Relaxed structures from a DFT study of interstitial H in amorphous In-Zn oxide (In:Zn = 1:1)

They can include metastable forms and reference structures, such as a clean host or a free molecule. Learned potentials proposed many of the starting structures, and made any amorphous part.

A periodic cell (HIn36O90Zn36, charge +1), relaxed in r2SCAN:
163
Lattice="12.8171 0 0 0 12.8171 0 0 0 12.8171" pbc="T T T"
O 6.625 0.502 0.072
O 12.749 1.127 0.083
In 1.893 2.138 0.188
O 1.268 5.983 0.186
Zn 6.861 7.296 0.156
O 11.21 6.113 0.3
O 12.693 8.916 0.357
O 4.48 10.401 0.544
O 3.989 2.536 0.588
In 7.968 2.106 0.698
O 9.75 3.294 0.697
O 7.344 9.085 0.847
Zn 11.363 10.145 0.889
In 5.439 4.354 1.008
O 1.02 11.341 0.962
In 6.347 11.382 1.031
Zn 0.002 7.104 1.075
In 3.08 11.892 1.234
O 6.888 5.798 1.276
Zn 9.538 12.301 1.278
Zn 2.493 4.923 1.381
O 2.704 7.919 1.353
Zn 1.308 9.435 1.624
O 1.133 3.574 1.66
In 9.862 5.069 1.651
O 11.29 11.881 1.935
In 0.252 0.211 2.126
O 2.29 0.879 2.103
O 6.333 2.716 2.157
In 4.19 8.958 2.182
O 8.129 11.334 2.196
O 4.923 12.472 2.339
In 4.39 1.735 2.476
O 9.183 6.961 2.499
O 4.024 4.752 2.578
In 8.386 9.156 2.605
O 10.521 9.355 2.62
O 8.741 1.366 2.807
O 2.697 10.312 2.812
O 0.223 7.845 2.9
Zn 7.459 6.021 3.093
O 5.785 9.68 3.192
O 11.378 5.085 3.264
O 8.546 4.396 3.373
In 11.072 7.436 3.426
O 12.251 1.621 3.533
In 0.18 3.69 3.459
Zn 7.526 2.734 3.691
Zn 8.159 12.57 3.747
In 11.277 10.931 3.819
Zn 10.334 1.542 3.945
Zn 5.111 11.407 4
Zn 1.657 7.497 4.119
O 0.409 11.756 4.106
O 4.089 2.137 4.42
In 4.078 5.583 4.418
O 6.211 6.438 4.497
O 3.681 7.704 4.466
O 1.852 5.562 4.576
Zn 5.963 8.355 4.627
Zn 2.026 10.683 4.592
O 9.995 12.424 4.62
O 8.095 8.927 4.651
In 9.873 4.92 4.925
O 6.748 12.065 4.909
Zn 0.042 0.498 5.179
O 10.465 6.874 5.303
Zn 3.534 0.618 5.368
O 10.229 2.892 5.436
O 3.685 11.566 5.363
O 7.003 2.105 5.513
O 0.355 3.378 5.527
O 1.428 9.017 5.547
H 1.487 2.176 5.607
O 11.124 9.879 5.581
Zn 7.322 10.428 5.747
O 1.731 1.253 5.904
Zn 5.198 2.754 5.861
O 4.872 4.617 6.209
O 5.652 9.447 6.212
In 9.466 8.471 6.295
O 8.324 4.825 6.386
In 1.184 5.043 6.512
In 3.273 8.204 6.54
Zn 6.985 0.289 6.593
In 6.675 5.99 6.556
In 10.252 11.939 6.694
O 11.857 0.538 6.824
In 8.497 2.81 6.839
In 12.633 9.367 6.929
In 11.751 2.722 7.03
O 8.776 10.453 7.03
Zn 4.659 11.067 7.122
O 4.3 1.492 7.213
O 8.845 0.632 7.27
O 4.997 6.964 7.434
O 7.838 7.605 7.426
O 2.311 6.54 7.457
O 12.323 4.871 7.804
O 10.998 8.204 7.766
O 3.406 9.795 7.808
In 2.314 1.69 7.938
Zn 6.012 8.635 7.9
O 6.247 11.838 7.866
O 2.29 3.829 8.001
In 3.986 5.155 8.155
O 11.599 11.005 8.186
O 10.107 2.999 8.286
O 0.293 2.046 8.61
O 7.234 2.456 8.606
O 0.837 8.745 8.607
Zn 7.816 10.952 8.718
Zn 5.366 1.867 8.782
In 11.785 6.696 8.942
O 2.004 12.676 8.94
In 12.609 12.724 9.03
In 9.118 1.363 9.312
Zn 10.753 9.597 9.293
Zn 1.903 7.18 9.397
In 2.136 10.247 9.42
In 8.236 7.354 9.513
O 4.867 3.705 9.552
In 0.68 3.86 9.614
O 6.852 5.761 9.639
O 8.843 9.505 9.711
O 9.975 6.052 9.828
O 6.169 8.592 9.766
Zn 10.158 4.154 9.896
O 8.375 12.36 10.035
O 3.537 6.141 10.051
O 0.51 5.928 10.155
O 11.024 0.635 10.268
In 7.02 3.81 10.278
Zn 5.356 6.84 10.273
O 3.826 10.935 10.348
O 5.145 0.871 10.44
Zn 3.4 12.783 10.468
O 11.451 8.265 10.572
O 0.417 11.074 10.562
O 8.949 2.9 10.785
O 11.803 3.738 11.031
Zn 3.61 4.226 10.991
O 2.136 8.515 10.952
Zn 6.707 12.625 10.968
O 1.986 3.198 11.14
Zn 0.241 9.095 11.268
In 5.003 9.658 11.334
Zn 9.945 12.184 11.268
Zn 10.348 7.034 11.659
O 8.432 7.48 11.683
O 6.702 10.833 11.728
In 8.377 9.584 11.8
Zn 12.676 5.177 12.007
Zn 0.762 12.225 12.045
In 10.972 2.138 12.138
O 5.087 7.705 12.102
O 2.601 0.228 12.197
Zn 5.208 1.741 12.177
O 6.519 3.288 12.239
In 2.995 7.07 12.248
O 9.967 10.718 12.48
O 9.485 0.741 12.683
O 3.871 5.169 12.663

A periodic cell (HIn36O90Zn36, charge +1), relaxed in HSE06:
163
Lattice="12.8171 0 0 0 12.8171 0 0 0 12.8171" pbc="T T T"
O 12.789 1.115 0.128
In 1.908 2.142 0.233
O 1.263 6.014 0.21
Zn 6.875 7.327 0.155
In 7.969 2.265 0.336
O 11.216 6.111 0.295
O 12.672 8.967 0.401
O 4.557 10.514 0.501
O 3.993 2.549 0.597
O 9.766 3.328 0.635
O 7.382 9.118 0.832
Zn 11.284 10.194 0.897
In 5.419 4.391 1.013
O 1.069 11.362 0.986
In 6.424 11.524 0.96
Zn 12.798 7.141 1.078
In 3.117 11.937 1.239
O 6.802 5.865 1.309
O 2.74 7.98 1.331
Zn 2.479 4.929 1.391
Zn 1.34 9.46 1.608
Zn 9.57 12.677 1.559
O 1.132 3.57 1.691
In 9.933 5.046 1.685
O 6.414 2.722 2.035
In 4.268 9.044 2.015
O 11.291 11.912 1.965
O 2.317 0.883 2.12
In 0.291 0.187 2.169
O 8.139 11.408 2.175
O 4.99 12.505 2.31
In 4.476 1.754 2.45
O 9.223 6.935 2.47
O 4.015 4.745 2.595
In 8.355 9.231 2.61
O 10.495 9.381 2.627
O 2.777 10.334 2.786
O 8.872 1.303 2.887
O 0.195 7.809 2.93
Zn 7.486 6.039 3.09
O 5.786 9.625 3.198
O 11.392 5.02 3.295
O 8.574 4.4 3.36
In 11.036 7.473 3.439
In 0.195 3.663 3.493
O 12.292 1.591 3.568
Zn 7.598 2.703 3.575
In 11.293 10.91 3.834
Zn 8.179 12.546 3.83
Zn 5.136 11.395 3.963
Zn 10.399 1.515 4.084
O 0.424 11.72 4.119
Zn 1.633 7.469 4.158
O 4.158 2.118 4.38
In 4.06 5.544 4.441
O 6.204 6.428 4.492
O 1.835 5.53 4.609
O 3.666 7.64 4.593
Zn 5.72 8.305 4.631
O 8.174 8.922 4.626
Zn 2.071 10.653 4.571
O 10.034 12.376 4.676
In 9.868 4.91 4.929
O 6.754 12.02 4.936
Zn 0.065 0.449 5.218
O 10.454 6.854 5.294
O 3.71 11.58 5.333
Zn 3.533 0.639 5.352
O 7.052 2.087 5.455
O 10.243 2.907 5.497
H 1.426 2.175 5.624
O 0.355 3.338 5.558
O 1.429 9.014 5.556
O 11.154 9.823 5.571
Zn 7.338 10.343 5.708
Zn 5.251 2.739 5.827
O 1.733 1.258 5.895
O 4.866 4.594 6.209
O 5.671 9.434 6.208
In 9.474 8.452 6.295
O 8.302 4.812 6.372
In 1.164 5.003 6.533
In 6.667 5.995 6.527
Zn 7.013 0.251 6.604
In 3.192 8.173 6.617
In 10.259 11.924 6.736
O 11.855 0.532 6.849
In 8.481 2.806 6.832
In 12.623 9.345 6.934
O 8.789 10.441 7.016
In 11.73 2.717 7.083
Zn 4.676 11.045 7.076
O 4.272 1.504 7.18
O 8.859 0.632 7.28
O 4.981 6.929 7.435
O 7.838 7.585 7.419
O 2.277 6.493 7.486
O 12.294 4.845 7.794
O 11.009 8.163 7.764
O 3.449 9.771 7.838
In 2.29 1.685 7.915
Zn 5.981 8.598 7.89
O 6.24 11.832 7.893
O 2.265 3.81 8.027
In 3.964 5.143 8.146
O 11.597 10.99 8.202
O 10.067 2.996 8.332
O 0.277 2.038 8.627
O 7.197 2.453 8.56
O 0.885 8.748 8.557
Zn 5.327 1.86 8.746
Zn 7.832 10.938 8.7
In 11.72 6.625 8.939
O 1.983 12.703 8.939
In 12.601 12.706 9.058
In 9.106 1.364 9.318
Zn 10.744 9.554 9.302
Zn 1.845 7.14 9.426
In 2.143 10.193 9.44
O 4.819 3.704 9.526
In 8.212 7.349 9.506
In 0.666 3.822 9.643
O 6.813 5.792 9.637
O 8.826 9.47 9.685
O 9.927 6.011 9.841
O 6.147 8.605 9.76
Zn 10.103 4.108 9.989
O 8.386 12.37 10.02
O 0.461 5.877 10.143
O 3.52 6.139 10.051
In 6.936 3.836 10.18
O 11.026 0.656 10.294
Zn 5.319 6.872 10.277
O 5.095 0.875 10.401
O 3.778 10.912 10.402
O 11.465 8.204 10.548
Zn 3.362 12.767 10.454
O 0.446 11.077 10.568
O 8.791 2.873 10.813
Zn 6.67 12.632 10.863
Zn 3.574 4.257 10.995
O 2.073 8.479 10.956
O 11.782 3.712 11.059
O 1.953 3.227 11.197
Zn 0.192 9.104 11.306
In 5.055 9.695 11.316
Zn 9.918 12.21 11.318
Zn 10.324 7.022 11.66
O 8.417 7.492 11.666
O 6.744 10.866 11.7
In 8.401 9.591 11.782
Zn 12.678 5.188 12.016
Zn 5.159 1.773 12.123
O 6.41 3.389 12.145
O 5.065 7.763 12.117
Zn 0.808 12.209 12.066
O 2.626 0.255 12.212
In 11.071 2.093 12.18
In 2.982 7.087 12.255
O 10.091 10.606 12.279
O 9.525 0.771 12.706
O 3.853 5.197 12.674
O 6.654 0.592 12.761

A periodic cell (HIn36O90Zn36, charge +1), relaxed in r2SCAN:
163
Lattice="12.8171 0 0 0 12.8171 0 0 0 12.8171" pbc="T T T"
O 6.627 0.545 0.1
O 12.792 1.177 0.116
In 1.902 2.223 0.146
Zn 6.869 7.316 0.146
O 1.288 5.971 0.196
O 11.224 6.128 0.258
O 12.716 8.94 0.356
O 4.479 10.434 0.508
O 3.993 2.52 0.61
In 7.997 2.152 0.67
O 9.772 3.317 0.686
O 7.332 9.114 0.854
Zn 11.387 10.188 0.89
In 5.487 4.431 0.991
Zn 0.001 7.107 1.048
O 1.024 11.38 0.984
In 6.383 11.36 1.019
O 6.984 5.821 1.274
O 2.733 7.895 1.327
In 3.088 11.895 1.285
Zn 9.537 12.393 1.34
Zn 2.534 4.975 1.405
In 9.859 5.107 1.626
Zn 1.311 9.416 1.636
O 1.259 3.537 1.716
O 11.287 11.916 1.946
O 6.443 2.816 2.133
In 4.226 8.962 2.088
In 0.258 0.233 2.166
O 8.147 11.333 2.207
O 5 12.467 2.299
In 4.625 1.739 2.423
O 2.356 0.704 2.489
O 4.101 4.9 2.535
O 9.201 7.011 2.469
In 8.434 9.14 2.588
O 10.574 9.359 2.614
O 8.739 1.34 2.768
O 2.703 10.264 2.785
O 0.273 7.829 2.881
O 11.416 5.153 3.14
Zn 7.522 6.042 3.135
O 5.749 9.68 3.205
O 8.643 4.439 3.405
In 11.108 7.419 3.406
O 12.238 1.675 3.521
In 0.221 3.737 3.466
Zn 7.621 2.793 3.709
In 11.248 10.942 3.832
Zn 8.115 12.581 3.751
Zn 10.33 1.51 3.935
Zn 5.07 11.432 3.978
Zn 1.691 7.412 4.089
O 0.359 11.765 4.137
O 4.113 2.179 4.301
Zn 2.863 0.724 4.513
In 4.109 5.5 4.457
O 6.224 6.448 4.498
O 3.668 7.634 4.536
Zn 1.967 10.648 4.546
O 1.88 5.443 4.561
Zn 5.785 8.328 4.626
O 8.152 8.901 4.625
O 9.939 12.409 4.621
O 6.71 12.058 4.935
In 10.086 4.838 4.952
Zn 0.037 0.561 5.205
O 3.546 11.741 5.167
O 10.53 6.859 5.293
O 10.079 2.764 5.437
O 6.97 2.134 5.483
O 12.5 3.908 5.467
O 1.386 8.994 5.522
O 11.075 9.915 5.619
Zn 7.355 10.373 5.617
O 1.607 1.452 5.743
Zn 5.074 2.607 5.868
O 4.922 4.557 6.224
O 5.641 9.539 6.162
In 9.483 8.431 6.283
O 8.406 4.873 6.374
Zn 6.946 0.351 6.528
In 1.115 5.009 6.511
In 6.708 5.981 6.543
In 3.181 8.184 6.566
In 10.202 11.933 6.698
O 11.79 0.521 6.831
In 8.429 2.854 6.842
Zn 4.471 11.125 6.793
In 12.615 9.383 6.925
In 11.706 2.683 7.014
O 8.693 10.463 7.027
O 8.749 0.598 7.305
O 4.379 1.457 7.308
O 4.982 6.979 7.383
O 7.823 7.639 7.408
O 2.244 6.524 7.454
In 2.307 1.619 7.652
O 3.415 9.84 7.743
O 11.013 8.197 7.78
Zn 5.963 8.678 7.842
O 2.296 3.807 7.909
O 6.092 11.838 7.876
O 12.339 4.849 7.963
In 3.958 5.169 8.107
O 11.58 11.02 8.204
O 10.08 2.996 8.27
O 0.315 2.036 8.536
O 7.231 2.505 8.64
O 0.886 8.817 8.588
H 5.637 12.275 8.615
Zn 7.929 10.937 8.745
Zn 5.31 2.049 8.842
O 2.005 12.686 8.908
In 11.814 6.693 8.977
In 12.61 12.756 9.009
In 9.101 1.386 9.312
Zn 10.812 9.598 9.319
Zn 1.901 7.233 9.402
In 2.163 10.346 9.371
In 8.256 7.388 9.487
In 0.721 3.845 9.566
O 4.896 3.824 9.572
O 6.873 5.817 9.626
O 6.16 8.659 9.712
O 8.895 9.498 9.732
O 9.98 6.067 9.834
Zn 10.214 4.162 9.86
O 3.544 6.198 10.017
O 8.355 12.369 10.032
O 0.571 5.955 10.189
Zn 5.362 6.893 10.221
O 11.019 0.658 10.264
In 7.077 3.885 10.288
O 3.874 11.028 10.29
O 5.159 0.876 10.421
Zn 3.349 0.043 10.484
O 11.51 8.273 10.581
O 0.442 11.122 10.58
O 8.979 2.931 10.791
O 2.193 8.585 10.944
O 11.846 3.733 11.009
Zn 3.618 4.294 10.969
O 2.025 3.223 11.108
Zn 6.746 12.677 11.05
Zn 0.292 9.146 11.273
In 4.988 9.696 11.293
Zn 9.97 12.199 11.274
Zn 10.351 7.06 11.644
O 8.434 7.505 11.674
O 6.713 10.848 11.718
In 8.392 9.6 11.814
Zn 12.696 5.206 11.966
Zn 5.207 1.785 12.146
In 10.985 2.165 12.127
O 5.106 7.742 12.075
Zn 0.768 12.259 12.074
O 6.518 3.32 12.219
In 3.003 7.081 12.214
O 2.616 0.284 12.276
O 9.992 10.725 12.463
O 3.901 5.19 12.645
O 9.499 0.757 12.672

A periodic cell (HIn36O90Zn36, charge +1), relaxed in HSE06:
163
Lattice="12.8171 0 0 0 12.8171 0 0 0 12.8171" pbc="T T T"
O 6.658 0.605 0.057
O 12.795 1.176 0.124
Zn 6.903 7.34 0.112
In 1.884 2.231 0.164
O 1.282 5.994 0.163
O 11.222 6.116 0.247
O 12.697 8.959 0.372
O 4.543 10.523 0.475
In 7.99 2.232 0.588
O 3.969 2.526 0.625
O 9.778 3.342 0.672
O 7.378 9.138 0.834
Zn 11.341 10.208 0.888
In 5.45 4.459 1.025
Zn 12.806 7.118 1.026
O 1.046 11.39 0.97
In 6.433 11.466 0.975
O 6.874 5.896 1.296
O 2.753 7.931 1.287
In 3.101 11.924 1.279
Zn 2.508 4.983 1.407
Zn 9.552 12.603 1.481
Zn 1.335 9.43 1.589
O 1.229 3.547 1.721
In 9.908 5.098 1.656
In 4.282 9.01 1.935
O 11.271 11.925 1.931
O 6.423 2.812 2.1
In 0.265 0.199 2.171
O 8.152 11.38 2.179
O 5.027 12.496 2.277
In 4.603 1.755 2.429
O 2.361 0.689 2.498
O 9.222 6.981 2.47
O 4.061 4.901 2.58
In 8.418 9.175 2.583
O 10.559 9.373 2.608
O 2.746 10.261 2.72
O 8.767 1.351 2.779
O 0.23 7.782 2.876
Zn 7.46 6.091 3.12
O 11.388 5.069 3.245
O 5.748 9.58 3.188
O 8.563 4.457 3.355
In 11.079 7.449 3.419
O 12.227 1.639 3.497
In 0.203 3.688 3.487
Zn 7.58 2.788 3.678
In 11.224 10.956 3.82
Zn 8.129 12.579 3.773
Zn 5.15 11.378 3.909
Zn 10.334 1.559 3.994
Zn 1.636 7.417 4.11
O 0.33 11.753 4.077
O 4.108 2.13 4.314
Zn 2.942 0.626 4.523
In 4.051 5.522 4.493
O 6.171 6.495 4.512
Zn 1.966 10.679 4.465
O 1.815 5.469 4.567
O 8.307 8.963 4.6
O 9.952 12.443 4.619
O 3.569 7.617 4.738
Zn 5.505 8.324 4.676
In 9.886 4.925 4.922
O 6.739 12.018 4.935
O 3.632 11.61 5.097
Zn 0.03 0.587 5.195
O 10.518 6.864 5.292
O 10.139 2.897 5.449
O 6.979 2.136 5.47
O 0.174 3.398 5.527
O 1.31 9.069 5.479
O 11.066 9.967 5.62
Zn 7.385 10.309 5.623
O 1.724 0.847 5.915
Zn 5.072 2.632 5.865
O 4.845 4.568 6.211
O 5.716 9.515 6.175
O 8.282 4.854 6.331
In 9.516 8.458 6.297
Zn 6.952 0.344 6.506
In 1.177 4.906 6.504
In 6.687 6.091 6.547
In 2.867 8.233 6.694
Zn 4.523 11.078 6.72
In 10.198 11.963 6.692
O 11.75 0.546 6.826
In 8.422 2.864 6.842
In 12.591 9.481 6.92
In 11.7 2.699 7.037
O 8.728 10.5 7.036
O 8.749 0.645 7.285
O 4.398 1.486 7.324
O 7.947 7.589 7.403
O 2.23 6.437 7.496
O 5.025 6.907 7.533
In 2.327 1.572 7.678
O 11.099 8.202 7.75
O 12.318 4.807 7.83
O 3.659 9.736 7.848
Zn 5.583 8.769 7.947
O 6.099 11.843 7.86
O 2.317 3.75 7.967
In 3.963 5.146 8.131
O 11.601 11.024 8.214
O 10.061 3.016 8.278
O 1.144 8.865 8.337
O 0.324 2.004 8.544
O 7.235 2.54 8.643
H 5.624 12.3 8.563
Zn 7.941 10.939 8.742
Zn 5.317 2.074 8.854
In 11.749 6.605 8.887
O 2.017 12.666 8.968
In 12.617 12.752 9.01
In 9.106 1.407 9.303
Zn 10.808 9.572 9.32
Zn 1.849 7.18 9.431
In 2.215 10.337 9.404
In 8.209 7.42 9.472
In 0.714 3.795 9.558
O 4.893 3.84 9.607
O 6.167 8.671 9.74
O 8.898 9.498 9.718
O 6.886 5.845 9.768
O 9.957 6.054 9.806
Zn 10.176 4.148 9.908
O 8.364 12.402 10.007
O 0.502 5.886 10.101
O 3.518 6.197 10.065
Zn 5.339 6.898 10.232
O 11.027 0.675 10.261
In 7.058 3.899 10.295
O 5.152 0.9 10.433
O 3.881 11.013 10.355
Zn 3.364 0.038 10.51
O 11.567 8.216 10.507
O 0.468 11.097 10.574
O 8.931 2.919 10.808
O 2.119 8.551 10.902
O 11.834 3.712 11.004
Zn 3.59 4.307 10.995
Zn 6.753 12.714 11.011
O 1.984 3.255 11.149
Zn 0.255 9.166 11.298
In 5.073 9.725 11.305
Zn 9.954 12.235 11.288
Zn 10.368 7.048 11.599
O 8.465 7.536 11.658
O 6.776 10.889 11.712
In 8.435 9.616 11.806
Zn 12.699 5.202 11.94
In 11.013 2.152 12.139
O 5.086 7.793 12.107
Zn 0.787 12.257 12.065
Zn 5.202 1.82 12.158
O 6.494 3.371 12.23
In 2.999 7.09 12.197
O 2.619 0.306 12.291
O 10.105 10.658 12.302
O 9.51 0.785 12.684
O 3.885 5.206 12.674

A periodic cell (HIn36O90Zn36, charge +1), relaxed in r2SCAN:
163
Lattice="12.8171 0 0 0 12.8171 0 0 0 12.8171" pbc="T T T"
O 6.642 0.533 0.054
O 12.744 1.144 0.066
Zn 6.847 7.334 0.134
In 1.891 2.153 0.172
O 1.253 6.018 0.197
O 11.205 6.136 0.271
O 12.694 8.93 0.341
O 4.479 10.428 0.527
O 3.987 2.551 0.57
In 7.98 2.143 0.693
O 9.761 3.33 0.711
O 7.339 9.12 0.818
Zn 11.367 10.172 0.863
O 1.011 11.358 0.941
In 5.437 4.385 1.007
In 6.347 11.412 1.011
Zn 12.772 7.12 1.098
In 3.075 11.911 1.215
Zn 9.541 12.309 1.248
O 6.841 5.867 1.291
Zn 2.482 4.94 1.368
O 2.704 7.94 1.351
O 1.131 3.581 1.643
Zn 1.304 9.448 1.609
In 9.918 5.112 1.675
O 11.287 11.912 1.936
In 0.248 0.226 2.111
O 2.284 0.891 2.091
O 6.335 2.733 2.145
In 4.194 8.983 2.166
O 8.127 11.358 2.175
O 4.923 12.497 2.323
In 4.385 1.762 2.462
O 10.496 9.399 2.54
O 4.009 4.729 2.573
O 9.218 6.987 2.553
In 8.379 9.167 2.577
O 8.749 1.377 2.819
O 2.696 10.338 2.79
O 0.206 7.868 2.901
Zn 7.484 6.049 3.089
O 5.792 9.699 3.174
O 8.539 4.4 3.343
O 11.398 5.067 3.272
In 0.19 3.7 3.45
O 12.256 1.626 3.531
In 11.072 7.601 3.575
Zn 7.519 2.745 3.686
Zn 8.166 12.576 3.73
In 11.271 10.925 3.807
Zn 10.343 1.555 3.932
Zn 5.123 11.426 3.98
Zn 1.668 7.512 4.085
O 0.394 11.753 4.128
O 4.086 2.144 4.41
In 4.084 5.598 4.395
O 3.694 7.718 4.438
O 6.211 6.45 4.483
O 1.859 5.579 4.56
Zn 5.97 8.369 4.604
O 8.1 8.932 4.63
Zn 2.033 10.699 4.574
O 10.01 12.398 4.638
In 9.873 4.891 4.89
O 6.761 12.072 4.896
Zn 0.04 0.516 5.173
O 11.222 9.476 5.289
O 3.696 11.576 5.348
Zn 3.534 0.627 5.356
O 10.217 2.876 5.441
O 10.444 6.798 5.355
O 6.989 2.12 5.51
O 0.363 3.387 5.522
O 1.468 9.027 5.525
H 1.486 2.184 5.601
Zn 7.349 10.437 5.737
Zn 5.184 2.778 5.85
O 1.733 1.26 5.896
O 4.861 4.637 6.198
O 5.674 9.46 6.191
In 9.457 8.436 6.281
O 8.302 4.832 6.355
In 1.191 5.056 6.494
In 6.668 6.007 6.539
In 3.281 8.21 6.517
Zn 6.945 0.32 6.569
In 10.216 12.06 6.724
O 11.853 0.59 6.822
In 8.478 2.839 6.843
In 12.626 9.333 6.852
In 11.75 2.768 7.034
O 8.852 10.468 6.979
Zn 4.669 11.066 7.094
O 4.31 1.505 7.208
O 8.799 0.679 7.283
O 2.311 6.554 7.442
O 4.996 6.981 7.425
O 7.826 7.623 7.419
O 12.333 4.887 7.798
O 10.99 8.22 7.753
O 3.442 9.783 7.81
O 6.271 11.825 7.831
In 2.318 1.708 7.926
Zn 5.995 8.658 7.892
O 2.295 3.845 7.99
In 3.983 5.176 8.148
O 11.623 10.999 8.052
O 10.098 3.03 8.285
O 0.301 2.066 8.602
O 7.229 2.494 8.62
O 0.831 8.761 8.559
Zn 7.838 10.967 8.685
Zn 5.358 1.911 8.783
In 11.784 6.715 8.929
O 2.005 12.683 8.908
In 12.615 12.734 8.99
Zn 10.767 9.621 9.238
In 9.107 1.406 9.328
Zn 1.898 7.204 9.375
In 2.126 10.259 9.383
In 8.23 7.383 9.502
O 4.865 3.736 9.553
In 0.686 3.88 9.605
O 6.847 5.794 9.642
O 8.856 9.54 9.682
O 9.971 6.08 9.815
O 6.174 8.618 9.757
Zn 10.161 4.184 9.898
O 3.529 6.166 10.042
O 8.377 12.384 10.015
O 0.509 5.952 10.144
O 11.023 0.641 10.216
In 7.02 3.85 10.284
Zn 5.345 6.869 10.264
O 3.801 10.951 10.338
O 5.141 0.892 10.43
O 11.445 8.299 10.545
O 0.39 11.098 10.521
Zn 3.397 12.801 10.451
O 8.95 2.938 10.799
O 2.121 8.536 10.929
Zn 6.711 12.653 10.948
O 11.807 3.761 11.023
Zn 3.607 4.256 10.99
O 1.988 3.223 11.132
Zn 9.958 12.215 11.244
Zn 0.234 9.109 11.256
In 4.997 9.687 11.316
Zn 10.345 7.07 11.641
O 8.429 7.519 11.667
O 6.696 10.863 11.705
In 8.378 9.623 11.774
Zn 12.68 5.209 11.994
Zn 0.751 12.237 12.019
O 5.068 7.737 12.086
O 2.587 0.243 12.176
Zn 5.219 1.766 12.168
In 10.977 2.18 12.152
O 6.52 3.324 12.241
In 2.976 7.097 12.241
O 9.967 10.756 12.459
O 9.496 0.772 12.668
O 3.863 5.199 12.662

A periodic cell (HIn36O90Zn36, charge +1), relaxed in HSE06:
163
Lattice="12.8171 0 0 0 12.8171 0 0 0 12.8171" pbc="T T T"
O 6.664 0.562 0.032
O 12.746 1.154 0.081
Zn 6.86 7.348 0.126
In 1.89 2.156 0.186
O 1.264 6.027 0.206
O 11.214 6.129 0.266
O 12.683 8.941 0.356
O 4.506 10.495 0.492
O 3.982 2.552 0.581
In 7.982 2.174 0.672
O 9.753 3.353 0.698
O 7.352 9.134 0.814
Zn 11.335 10.164 0.871
O 1.031 11.369 0.933
In 5.434 4.402 1.02
In 6.364 11.471 0.978
Zn 12.773 7.123 1.104
In 3.08 11.941 1.209
O 6.792 5.907 1.306
O 2.726 7.976 1.33
Zn 9.558 12.335 1.262
Zn 2.487 4.937 1.378
Zn 1.324 9.462 1.58
O 1.143 3.573 1.667
In 9.951 5.109 1.692
O 11.298 11.906 1.946
In 0.254 0.212 2.107
O 2.279 0.89 2.09
O 6.344 2.742 2.128
In 4.227 9.045 2.055
O 8.115 11.377 2.155
O 4.935 12.511 2.304
In 4.402 1.767 2.456
O 9.249 6.977 2.536
O 4.015 4.748 2.59
In 8.353 9.188 2.582
O 10.466 9.421 2.551
O 8.762 1.378 2.822
O 2.724 10.349 2.763
O 0.18 7.83 2.922
Zn 7.494 6.065 3.082
O 5.775 9.67 3.17
O 8.539 4.412 3.34
O 11.39 4.985 3.285
O 12.258 1.596 3.53
In 0.173 3.648 3.451
In 11.045 7.644 3.59
Zn 7.53 2.749 3.674
Zn 8.177 12.575 3.726
In 11.274 10.924 3.815
Zn 10.345 1.549 3.954
Zn 5.141 11.428 3.96
Zn 1.647 7.506 4.124
O 0.396 11.731 4.129
O 4.121 2.115 4.397
In 4.074 5.593 4.416
O 6.208 6.452 4.481
O 3.698 7.697 4.539
O 1.872 5.588 4.608
Zn 5.806 8.349 4.611
O 8.138 8.924 4.615
Zn 2.056 10.684 4.554
O 10.022 12.385 4.648
In 9.863 4.885 4.885
O 6.781 12.052 4.89
Zn 0.05 0.492 5.176
O 10.421 6.789 5.335
O 11.234 9.454 5.272
O 3.711 11.582 5.329
Zn 3.526 0.633 5.373
O 7.001 2.12 5.51
O 10.215 2.881 5.453
O 0.371 3.366 5.521
O 1.463 9.033 5.534
H 1.45 2.184 5.612
Zn 7.367 10.398 5.705
Zn 5.19 2.772 5.846
O 1.727 1.265 5.897
O 4.853 4.631 6.198
O 5.706 9.455 6.2
O 8.284 4.823 6.342
In 9.453 8.422 6.279
In 1.194 5.028 6.507
In 6.666 6.011 6.512
Zn 6.968 0.301 6.56
In 3.224 8.186 6.575
In 10.216 12.063 6.729
O 11.852 0.587 6.82
In 8.471 2.844 6.848
In 12.617 9.332 6.845
In 11.742 2.762 7.032
O 8.869 10.465 6.968
Zn 4.686 11.042 7.062
O 4.29 1.522 7.216
O 8.812 0.682 7.288
O 5.005 6.946 7.441
O 7.839 7.599 7.431
O 2.304 6.521 7.47
O 11.005 8.198 7.733
O 12.327 4.88 7.779
O 3.47 9.763 7.828
O 6.274 11.823 7.829
In 2.301 1.71 7.916
Zn 5.988 8.623 7.891
O 2.289 3.835 8.009
O 11.629 10.994 8.034
In 3.982 5.164 8.154
O 10.093 3.032 8.279
O 0.862 8.766 8.518
O 0.29 2.07 8.592
O 7.226 2.502 8.619
Zn 7.855 10.98 8.669
Zn 5.351 1.921 8.788
In 11.758 6.685 8.913
O 1.991 12.709 8.911
In 12.615 12.725 8.983
Zn 10.762 9.595 9.217
In 9.117 1.418 9.322
Zn 1.871 7.174 9.393
In 2.129 10.225 9.389
In 8.221 7.383 9.514
O 4.864 3.747 9.559
In 0.674 3.857 9.614
O 6.859 5.803 9.728
O 8.855 9.54 9.681
O 9.961 6.074 9.81
O 6.172 8.618 9.76
Zn 10.159 4.173 9.909
O 3.528 6.16 10.047
O 8.379 12.407 10.005
O 0.476 5.922 10.126
O 11.029 0.633 10.196
In 7.012 3.849 10.285
Zn 5.336 6.874 10.28
O 5.125 0.898 10.433
O 3.767 10.93 10.366
Zn 3.389 12.789 10.449
O 11.456 8.28 10.523
O 0.408 11.097 10.513
O 8.928 2.937 10.786
O 2.093 8.506 10.927
Zn 6.708 12.671 10.926
O 11.804 3.747 11.035
Zn 3.59 4.271 10.996
O 1.963 3.248 11.161
Zn 9.943 12.244 11.248
Zn 0.22 9.109 11.265
In 5.027 9.706 11.294
Zn 10.349 7.063 11.634
O 8.444 7.547 11.666
O 6.712 10.878 11.694
In 8.386 9.637 11.77
Zn 12.691 5.215 11.993
Zn 0.769 12.242 12.014
O 5.054 7.778 12.096
O 2.59 0.263 12.179
Zn 5.224 1.786 12.168
In 10.991 2.189 12.18
O 6.515 3.345 12.243
In 2.978 7.099 12.244
O 9.965 10.768 12.447
O 9.511 0.798 12.678
O 3.87 5.211 12.671
